Relaxed surfaces of CoMo11Si24 (P1)

Miller indices refer to the conventional cell with roughly a = 8.0 Å, b = 9.2 Å, c = 8.0 Å, alpha = 106.6°, beta = 69.8°, gamma = 73.4°. A slab's termination, or an adsorbate's site, needn't be the most stable one. Unless it was free, the lattice is the bulk crystal's, which may come from another functional.

A (101) slab (4 Co, 44 Mo and 96 Si atoms), relaxed in r2SCAN with the first 48 atoms held:
144
Lattice="9.1808 0 0 -0.0766 15.8159 0 0 0 25.6438" pbc="T T F"
Co 5.455 1.947 11.633
Co 0.826 9.855 11.633
Si 3.358 3.297 11.739
Si 1.091 4.603 11.748
Si 5.699 4.556 11.715
Mo 3.372 5.923 11.738
Si 5.638 7.242 11.75
Si 1.014 7.303 11.725
Si 7.91 11.205 11.739
Si 1.07 12.464 11.715
Si 5.643 12.511 11.748
Mo 7.924 13.831 11.738
Si 1.009 15.15 11.75
Si 5.566 15.21 11.725
Si 8.01 0.639 11.772
Si 3.415 0.657 11.763
Mo 1.103 1.969 11.778
Si 7.902 3.297 11.796
Mo 7.957 5.929 11.752
Si 3.381 8.546 11.772
Si 7.967 8.565 11.763
Mo 5.655 9.877 11.778
Si 3.273 11.205 11.796
Mo 3.328 13.837 11.752
Si 5.739 0.721 13.847
Si 1.111 8.629 13.847
Si 1.089 0.606 13.941
Mo 3.423 1.997 13.947
Si 5.695 3.246 13.899
Si 1.14 3.327 13.936
Si 3.379 4.603 13.933
Mo 5.687 5.892 13.939
Mo 1.089 5.958 13.924
Si 3.408 7.251 13.941
Si 8 7.266 13.945
Si 5.641 8.514 13.941
Mo 7.975 9.905 13.947
Si 1.066 11.154 13.899
Si 5.692 11.235 13.936
Si 7.932 12.511 13.933
Mo 1.058 13.8 13.939
Mo 5.641 13.866 13.924
Si 3.371 15.174 13.945
Si 7.96 15.159 13.941
Mo 8.016 1.934 13.967
Si 7.966 4.592 13.952
Mo 3.388 9.842 13.967
Si 3.337 12.5 13.952
Si 1.135 0.648 7.324
Si 5.726 0.638 7.331
Si 1.005 3.305 7.335
Si 5.606 3.315 7.315
Si 3.411 4.602 7.32
Si 8.006 4.59 7.335
Si 3.286 7.265 7.341
Si 7.879 7.267 7.325
Si 1.097 8.546 7.331
Si 5.687 8.556 7.324
Si 0.977 11.222 7.315
Si 5.557 11.213 7.335
Si 3.378 12.498 7.335
Si 7.963 12.51 7.32
Si 3.25 15.175 7.325
Si 7.838 15.173 7.341
Mo 3.366 1.981 7.504
Mo 7.959 1.973 7.518
Mo 1.054 5.921 7.533
Mo 5.647 5.94 7.523
Mo 3.33 9.881 7.518
Mo 7.918 9.889 7.504
Mo 1.019 13.848 7.523
Mo 5.606 13.829 7.533
Si 4.535 1.304 9.528
Si 2.2 2.674 9.54
Si 6.816 5.223 9.533
Si 4.483 6.639 9.546
Si 9.073 6.634 9.54
Si 9.087 9.211 9.528
Si 6.752 10.582 9.54
Si 2.188 13.131 9.533
Si 4.444 14.542 9.54
Si 9.035 14.547 9.546
Mo 2.247 0.011 9.603
Mo 6.822 0.034 9.629
Si 9.129 1.283 9.551
Si 6.772 2.636 9.556
Mo 4.506 3.935 9.585
Mo 9.078 3.93 9.624
Si 2.222 5.224 9.55
Mo 2.194 7.942 9.629
Mo 6.799 7.919 9.603
Si 4.5 9.191 9.551
Si 2.143 10.544 9.556
Mo 4.449 11.838 9.624
Mo 9.058 11.843 9.585
Si 6.774 13.132 9.55
Mo 4.546 3.958 16.077
Mo 9.16 3.965 16.11
Si 2.249 5.257 16.118
Si -0.03 6.64 16.148
Si 4.537 6.596 16.124
Mo 2.241 7.893 16.07
Mo 6.811 7.893 16.106
Mo 4.531 11.873 16.11
Mo 9.099 11.866 16.077
Si 6.801 13.164 16.118
Si 4.522 14.548 16.148
Si 9.089 14.504 16.124
Mo 2.183 15.801 16.106
Mo 6.793 15.801 16.07
Si 4.565 1.27 16.15
Si 9.139 1.268 16.159
Si 2.284 2.678 16.153
Si 6.863 2.672 16.167
Si 6.817 5.214 16.155
Si 4.511 9.175 16.159
Si 9.117 9.178 16.15
Si 2.234 10.58 16.167
Si 6.836 10.585 16.153
Si 2.188 13.122 16.155
Co 3.391 5.926 17.924
Co 7.944 13.834 17.924
Mo 1.121 1.974 18.186
Mo 5.709 1.97 18.207
Mo 7.984 5.929 18.183
Mo 1.081 9.878 18.207
Mo 5.673 9.882 18.186
Mo 3.356 13.837 18.183
Si 7.969 0.563 18.347
Si 3.341 8.471 18.347
Si 3.383 0.646 18.383
Si 8.041 3.302 18.393
Si 3.449 3.378 18.35
Si 1.099 4.61 18.365
Si 5.565 4.647 18.36
Si 1.221 7.205 18.354
Si 5.695 7.248 18.366
Si 7.935 8.554 18.383
Si 3.412 11.21 18.393
Si 8.001 11.286 18.35
Si 5.651 12.518 18.365
Si 0.936 12.555 18.36
Si 5.773 15.112 18.354
Si 1.066 15.156 18.366

A (101) slab (4 Co, 44 Mo and 96 Si atoms), relaxed in r2SCAN with the first 48 atoms held:
144
Lattice="9.1808 0 0 -0.0766 15.8159 0 0 0 25.552" pbc="T T F"
Si 5.739 0.721 11.585
Si 5.695 3.246 11.637
Si 1.111 8.629 11.585
Si 1.066 11.154 11.637
Si 1.089 0.606 11.678
Mo 8.016 1.934 11.705
Mo 3.423 1.997 11.685
Si 1.14 3.327 11.673
Si 3.379 4.603 11.67
Si 7.966 4.592 11.689
Mo 5.687 5.892 11.676
Mo 1.089 5.958 11.662
Si 3.408 7.251 11.679
Si 8 7.266 11.683
Si 5.641 8.514 11.678
Mo 3.388 9.842 11.705
Mo 7.975 9.905 11.685
Si 5.692 11.235 11.673
Si 3.337 12.5 11.689
Si 7.932 12.511 11.67
Mo 1.058 13.8 11.676
Mo 5.641 13.866 11.662
Si 3.371 15.174 11.683
Si 7.96 15.159 11.679
Si 4.575 1.272 13.85
Mo 2.227 7.897 13.847
Si 9.127 9.18 13.85
Mo 6.779 15.805 13.847
Si 9.169 1.301 13.852
Si 2.271 2.666 13.852
Si 6.865 2.673 13.86
Mo -0.015 3.971 13.86
Mo 4.574 3.975 13.875
Si 2.253 5.284 13.866
Si 6.844 5.251 13.87
Si 4.512 6.567 13.902
Si 9.134 6.614 13.861
Mo 6.809 7.89 13.865
Si 4.54 9.209 13.852
Si 2.236 10.581 13.86
Si 6.823 10.574 13.852
Mo -0.055 11.883 13.875
Mo 4.537 11.879 13.86
Si 2.215 13.159 13.87
Si 6.805 13.192 13.866
Si 4.506 14.522 13.861
Si 9.064 14.475 13.902
Mo 2.181 15.798 13.865
Si 2.315 5.317 7.158
Si 6.881 5.309 7.239
Si 4.473 6.533 7.161
Si 9.081 6.536 7.232
Si 2.253 13.217 7.239
Si 6.867 13.225 7.158
Si 4.452 14.444 7.232
Si 9.025 14.441 7.161
Si 0.017 1.337 7.266
Si 2.216 2.605 7.264
Si 4.569 9.245 7.266
Si 6.768 10.513 7.264
Si 4.622 1.343 7.353
Si 6.796 2.602 7.358
Si -0.007 9.251 7.353
Si 2.167 10.51 7.358
Mo 2.309 0.025 7.486
Mo 6.833 0.065 7.483
Mo 4.584 3.879 7.484
Mo 9.103 3.915 7.489
Mo 6.861 7.933 7.486
Mo 2.204 7.973 7.483
Mo -0.045 11.787 7.484
Mo 4.474 11.823 7.489
Si 1.044 7.225 9.44
Si 5.596 15.133 9.44
Si 8.07 0.638 9.475
Si 3.465 0.654 9.521
Si 3.346 3.303 9.472
Si 7.95 3.285 9.531
Si 1.166 4.613 9.455
Si 5.742 4.614 9.454
Mo 3.392 5.925 9.495
Mo 7.982 5.924 9.535
Si 5.621 7.231 9.458
Si 3.441 8.546 9.475
Si 8.017 8.562 9.521
Si 3.321 11.193 9.531
Si 7.898 11.211 9.472
Si 1.114 12.522 9.454
Si 5.718 12.521 9.455
Mo 3.353 13.832 9.535
Mo 7.945 13.833 9.495
Si 0.993 15.139 9.458
Mo 1.117 1.968 9.562
Co 5.719 1.988 9.608
Co 1.09 9.896 9.608
Mo 5.67 9.876 9.562
Co 3.383 5.931 15.908
Co 7.935 13.839 15.908
Si 8.04 0.614 16.004
Mo 1.124 1.978 15.994
Mo 5.716 1.975 15.992
Si 3.385 3.343 16.013
Mo 7.992 5.931 16.03
Si 3.411 8.522 16.004
Mo 1.087 9.883 15.992
Mo 5.676 9.886 15.994
Si 7.937 11.251 16.013
Mo 3.364 13.839 16.03
Si 3.459 0.607 16.074
Si 7.974 3.349 16.079
Si 1.126 4.569 16.078
Si 5.742 4.567 16.064
Si 1.065 7.292 16.055
Si 5.676 7.295 16.082
Si 8.011 8.515 16.074
Si 3.345 11.257 16.079
Si 1.114 12.475 16.064
Si 5.678 12.477 16.078
Si 1.048 15.203 16.082
Si 5.617 15.2 16.055
Mo 3.425 2.025 18.05
Mo 1.18 5.934 18.048
Mo 5.62 5.928 18.049
Mo 7.978 9.933 18.05
Mo 0.991 13.836 18.049
Mo 5.732 13.842 18.048
Mo 8.005 1.927 18.05
Mo 3.376 9.835 18.05
Si 3.407 4.684 18.177
Si 3.391 7.179 18.169
Si 7.959 12.592 18.177
Si 7.944 15.087 18.169
Si 1.152 0.722 18.295
Si 5.726 0.71 18.277
Si 1.097 3.234 18.294
Si 5.704 3.24 18.28
Si 1.097 8.618 18.277
Si 5.704 8.629 18.295
Si 1.075 11.148 18.28
Si 5.649 11.142 18.294
Si 8.014 4.696 18.374
Si 7.968 7.168 18.37
Si 3.385 12.604 18.374
Si 3.339 15.076 18.37

A (1-10) slab (4 Co, 44 Mo and 96 Si atoms, net moment 1.5 μB), relaxed in r2SCAN with the first 72 atoms held:
144
Lattice="7.9864 0 0 0.1308 13.7273 0 0 0 30.7892" pbc="T T F"
Co 7.436 6.606 11.633
Si 6.194 8.837 11.828
Si 2.116 2.032 11.868
Si 0.74 4.339 11.902
Si 4.854 11.18 11.896
Mo 3.571 13.481 11.905
Si 5.726 4.869 12.231
Si 3.043 9.434 12.249
Si 1.779 11.668 12.248
Mo 0.329 0.231 12.265
Si 6.986 2.547 12.253
Mo 4.402 7.098 12.269
Si 4.544 1.956 12.587
Mo 3.231 4.226 12.618
Si 1.886 6.504 12.6
Si 0.58 8.667 12.614
Mo 7.312 11.026 12.606
Si 6.004 13.309 12.646
Si 7.545 5.125 14.007
Si 3.556 11.955 14.032
Si 2.121 0.523 14.082
Mo 0.809 2.81 14.056
Si 6.177 7.407 14.089
Mo 4.852 9.672 14.057
Si 7.014 1.002 14.419
Mo 5.699 3.342 14.398
Si 4.386 5.632 14.42
Si 3.095 7.863 14.425
Mo 1.758 10.19 14.4
Si 0.472 12.465 14.419
Mo 4.576 0.385 14.803
Si 3.261 2.672 14.814
Si 1.951 5.004 14.772
Mo 0.633 7.312 14.812
Si 7.309 9.547 14.811
Si 5.998 11.848 14.77
Co 2.206 12.75 15.975
Si 0.833 1.253 16.171
Si 7.479 3.597 16.238
Mo 6.196 5.897 16.248
Si 4.872 8.176 16.21
Si 3.496 10.483 16.245
Si 5.668 1.851 16.591
Si 4.404 4.084 16.59
Mo 3.086 6.375 16.608
Si 1.755 8.69 16.596
Si 0.496 11.013 16.573
Mo 7.159 13.242 16.611
Mo 1.951 3.443 16.949
Si 7.3 8.1 16.93
Si 4.642 12.648 16.943
Si 3.205 1.083 16.957
Si 0.643 5.726 16.989
Mo 5.987 10.37 16.96
Si 2.314 11.269 18.349
Mo 7.478 2.088 18.4
Si 6.181 4.371 18.375
Si 4.877 6.667 18.424
Mo 3.565 8.954 18.399
Si 0.947 13.551 18.431
Mo 4.384 2.607 18.742
Mo 0.468 9.486 18.74
Si 5.721 0.28 18.767
Si 3.097 4.882 18.762
Si 1.784 7.146 18.762
Si 7.142 11.776 18.763
Si 0.637 4.265 19.112
Mo 7.332 6.528 19.146
Si 4.707 11.148 19.114
Si 1.948 1.964 19.154
Si 6.017 8.816 19.157
Mo 3.389 13.456 19.155
Si 7.47 9.626 7.524
Si 3.453 2.697 7.559
Si 2.045 5.096 7.567
Si 6.044 12.046 7.638
Si 0.492 3.17 7.73
Mo 0.831 7.382 7.719
Si 6.891 5.627 7.811
Si 4.495 10.136 7.795
Si 2.997 12.411 7.825
Co 4.804 0.498 8.01
Mo 1.718 0.969 8.025
Mo 5.699 7.896 8.027
Si 3.289 7.175 8.117
Si 7.198 0.375 8.182
Si 5.835 2.589 8.245
Si 1.872 9.589 8.184
Mo 4.509 4.886 8.328
Mo 0.541 11.814 8.323
Si 0.775 5.814 9.611
Si 7.5 8.134 9.714
Si 4.868 12.701 9.72
Si 3.439 1.282 9.774
Mo 2.098 3.533 9.777
Mo 6.153 10.418 9.783
Si 0.348 1.712 10.011
Mo 7.009 4.019 10.019
Si 4.364 8.575 10.009
Mo 3.076 10.888 10.038
Si 5.705 6.343 10.056
Si 1.781 13.214 10.073
Si 4.568 3.424 10.438
Si 3.227 5.751 10.362
Si 0.629 10.274 10.437
Si 7.306 12.621 10.382
Mo 5.887 1.148 10.519
Mo 1.935 7.991 10.518
Co 4.882 5.168 20.343
Mo 0.934 12.02 20.519
Si 7.471 0.578 20.566
Si 6.107 2.902 20.625
Si 3.546 7.408 20.574
Si 2.213 9.775 20.628
Si 4.342 1.131 20.946
Mo 1.82 5.625 20.934
Si 0.419 7.985 20.94
Si 3.123 3.424 20.993
Si 7.163 10.227 21.02
Mo 5.843 12.479 20.974
Mo 0.604 2.786 21.217
Mo 4.677 9.575 21.227
Si 1.902 0.47 21.281
Si 7.3 5.078 21.305
Si 5.97 7.262 21.26
Si 3.387 11.901 21.385
Mo 6.174 1.391 22.658
Mo 2.264 8.245 22.668
Si 7.608 12.844 22.786
Si 3.411 5.981 22.922
Si 0.926 10.462 22.865
Mo 3.024 1.893 22.978
Mo 7.087 8.704 22.987
Si 4.839 3.535 23.097
Si 1.747 4.034 23.238
Mo 5.899 5.758 23.208
Si 0.483 6.535 23.204
Si 5.783 10.822 23.234
Si 4.515 13.43 23.203
Si 7.27 3.591 23.346
Mo 2.048 12.68 23.302
Si 4.683 8.065 23.423
Si 3.341 10.452 23.433
Si 0.614 1.237 23.476

A (1-10) slab (4 Co, 44 Mo and 96 Si atoms, net moment 1.1 μB), relaxed in r2SCAN with the first 72 atoms held:
144
Lattice="7.9864 0 0 0.1308 13.7273 0 0 0 30.7892" pbc="T T F"
Co 7.436 6.606 11.633
Si 6.194 8.837 11.828
Si 2.116 2.032 11.868
Si 0.74 4.339 11.902
Si 4.854 11.18 11.896
Mo 3.571 13.481 11.905
Si 5.726 4.869 12.231
Si 3.043 9.434 12.249
Si 1.779 11.668 12.248
Mo 0.329 0.231 12.265
Si 6.986 2.547 12.253
Mo 4.402 7.098 12.269
Si 4.544 1.956 12.587
Mo 3.231 4.226 12.618
Si 1.886 6.504 12.6
Si 0.58 8.667 12.614
Mo 7.312 11.026 12.606
Si 6.004 13.309 12.646
Si 7.545 5.125 14.007
Si 3.556 11.955 14.032
Si 2.121 0.523 14.082
Mo 0.809 2.81 14.056
Si 6.177 7.407 14.089
Mo 4.852 9.672 14.057
Si 7.014 1.002 14.419
Mo 5.699 3.342 14.398
Si 4.386 5.632 14.42
Si 3.095 7.863 14.425
Mo 1.758 10.19 14.4
Si 0.472 12.465 14.419
Mo 4.576 0.385 14.803
Si 3.261 2.672 14.814
Si 1.951 5.004 14.772
Mo 0.633 7.312 14.812
Si 7.309 9.547 14.811
Si 5.998 11.848 14.77
Co 2.206 12.75 15.975
Si 0.833 1.253 16.171
Si 7.479 3.597 16.238
Mo 6.196 5.897 16.248
Si 4.872 8.176 16.21
Si 3.496 10.483 16.245
Si 5.668 1.851 16.591
Si 4.404 4.084 16.59
Mo 3.086 6.375 16.608
Si 1.755 8.69 16.596
Si 0.496 11.013 16.573
Mo 7.159 13.242 16.611
Mo 1.951 3.443 16.949
Si 7.3 8.1 16.93
Si 4.642 12.648 16.943
Si 3.205 1.083 16.957
Si 0.643 5.726 16.989
Mo 5.987 10.37 16.96
Si 2.314 11.269 18.349
Mo 7.478 2.088 18.4
Si 6.181 4.371 18.375
Si 4.877 6.667 18.424
Mo 3.565 8.954 18.399
Si 0.947 13.551 18.431
Mo 4.384 2.607 18.742
Mo 0.468 9.486 18.74
Si 5.721 0.28 18.767
Si 3.097 4.882 18.762
Si 1.784 7.146 18.762
Si 7.142 11.776 18.763
Si 0.637 4.265 19.112
Mo 7.332 6.528 19.146
Si 4.707 11.148 19.114
Si 1.948 1.964 19.154
Si 6.017 8.816 19.157
Mo 3.389 13.456 19.155
Si 7.466 9.634 7.525
Si 3.469 2.69 7.556
Si 2.045 5.093 7.561
Si 6.052 12.052 7.631
Si 0.493 3.159 7.733
Mo 0.824 7.381 7.715
Si 6.885 5.634 7.808
Si 4.493 10.148 7.794
Si 3.009 12.403 7.811
Co 4.813 0.504 8.015
Mo 1.724 0.968 8.024
Mo 5.696 7.902 8.027
Si 3.284 7.179 8.116
Si 7.202 0.374 8.187
Si 5.848 2.595 8.236
Si 1.871 9.588 8.184
Mo 4.51 4.889 8.326
Mo 0.55 11.813 8.329
Si 0.779 5.814 9.607
Si 7.498 8.138 9.714
Si 4.867 12.703 9.716
Si 3.444 1.28 9.771
Mo 2.101 3.534 9.775
Mo 6.154 10.422 9.783
Si 0.353 1.712 10.013
Mo 7.009 4.024 10.024
Si 4.361 8.58 10.008
Mo 3.077 10.889 10.042
Si 5.701 6.347 10.054
Si 1.785 13.214 10.071
Si 4.569 3.425 10.437
Si 3.227 5.752 10.361
Si 0.63 10.274 10.438
Si 7.308 12.622 10.382
Mo 5.892 1.15 10.518
Mo 1.935 7.988 10.517
Co 4.887 5.163 20.332
Mo 0.933 12.02 20.521
Si 7.47 0.58 20.567
Si 6.104 2.907 20.628
Si 3.55 7.393 20.585
Si 2.208 9.772 20.627
Si 4.341 1.131 20.948
Mo 1.815 5.629 20.93
Si 0.416 7.985 20.939
Si 3.122 3.428 20.993
Si 7.158 10.226 21.02
Mo 5.845 12.478 20.975
Mo 0.603 2.785 21.219
Mo 4.671 9.572 21.226
Si 1.902 0.47 21.277
Si 7.298 5.078 21.307
Si 5.968 7.255 21.258
Si 3.388 11.899 21.387
Mo 6.176 1.39 22.657
Mo 2.255 8.245 22.669
Si 7.608 12.846 22.79
Si 0.919 10.46 22.867
Mo 3.02 1.882 22.973
Si 3.354 5.971 23.007
Mo 7.077 8.701 22.985
Si 4.835 3.535 23.089
Mo 5.89 5.756 23.205
Si 0.467 6.531 23.194
Si 5.776 10.826 23.23
Si 4.518 13.422 23.203
Si 1.758 4.03 23.25
Mo 2.046 12.676 23.303
Si 7.269 3.597 23.351
Si 4.673 8.053 23.416
Si 3.333 10.447 23.436
Si 0.614 1.238 23.485

A (110) slab (2 Co, 22 Mo and 48 Si atoms, net moment 0.1 μB), relaxed in r2SCAN with the first 26 atoms held:
72
Lattice="7.9864 0 0 -2.6048 8.8036 0 0 0 27.5906" pbc="T T F"
Si 2.813 3.164 11.297
Si 1.502 7.56 11.295
Si 5.895 2.907 11.802
Mo 0.351 3.637 11.778
Si 4.595 7.305 11.823
Mo -0.936 8.04 11.842
Mo 4.12 1.162 12.404
Mo 2.803 5.561 12.409
Si 1.604 1.587 12.936
Mo 5.914 5.284 12.938
Co 7.154 0.615 12.994
Si 0.361 6.043 12.987
Si 4.104 3.524 13.499
Si 2.815 7.93 13.529
Si -0.724 3.199 14.066
Si 1.669 3.974 14.061
Si -2.087 7.632 14.096
Si 0.355 8.377 14.08
Si 5.444 1.489 14.61
Si 4.122 5.918 14.671
Si 0.458 1.252 15.186
Mo 2.949 1.976 15.181
Si -0.79 5.651 15.209
Mo 1.669 6.377 15.245
Mo 5.416 3.877 15.761
Mo 4.101 8.283 15.777
Si 3.4 2.002 7.316
Si 5.636 2.863 7.306
Si 2.086 6.439 7.319
Si 4.322 7.287 7.32
Si 1.393 0.371 7.9
Si 0.097 4.789 7.869
Si 4.587 0.087 8.246
Si 3.277 4.486 8.242
Mo 5.65 5.212 8.483
Mo 6.952 0.82 8.555
Mo 1.471 2.777 8.947
Mo 0.157 7.18 8.972
Si 6.996 3.233 9.494
Si 5.696 7.63 9.516
Mo 4.542 2.485 9.653
Mo 3.246 6.892 9.671
Si 2.78 0.718 9.986
Si 1.483 5.123 9.983
Si -0.96 5.575 10.612
Si 5.857 0.434 10.718
Si 0.369 1.222 10.682
Si 4.585 4.856 10.691
Mo 0.521 3.631 16.313
Mo -0.794 8.044 16.337
Si 2.969 4.387 16.415
Si 1.656 8.791 16.427
Si 6.748 1.89 16.939
Si 5.442 6.301 16.913
Si 4.322 2.328 17.429
Si 3.025 6.725 17.448
Si 1.897 1.564 17.505
Si 0.548 5.998 17.492
Si -1.207 4.291 18.197
Si -2.509 8.703 18.24
Mo 4.341 4.765 18.545
Mo 5.629 0.334 18.558
Si 1.941 4.076 18.783
Si 0.633 8.42 18.829
Mo 0.147 2.36 19.147
Mo -1.197 6.715 19.137
Co 1.828 6.387 19.307
Mo 3.231 2.022 19.594
Si 5.655 2.634 19.747
Si 4.213 7.07 19.672
Si 0.155 4.836 20.201
Si 1.432 0.357 20.259
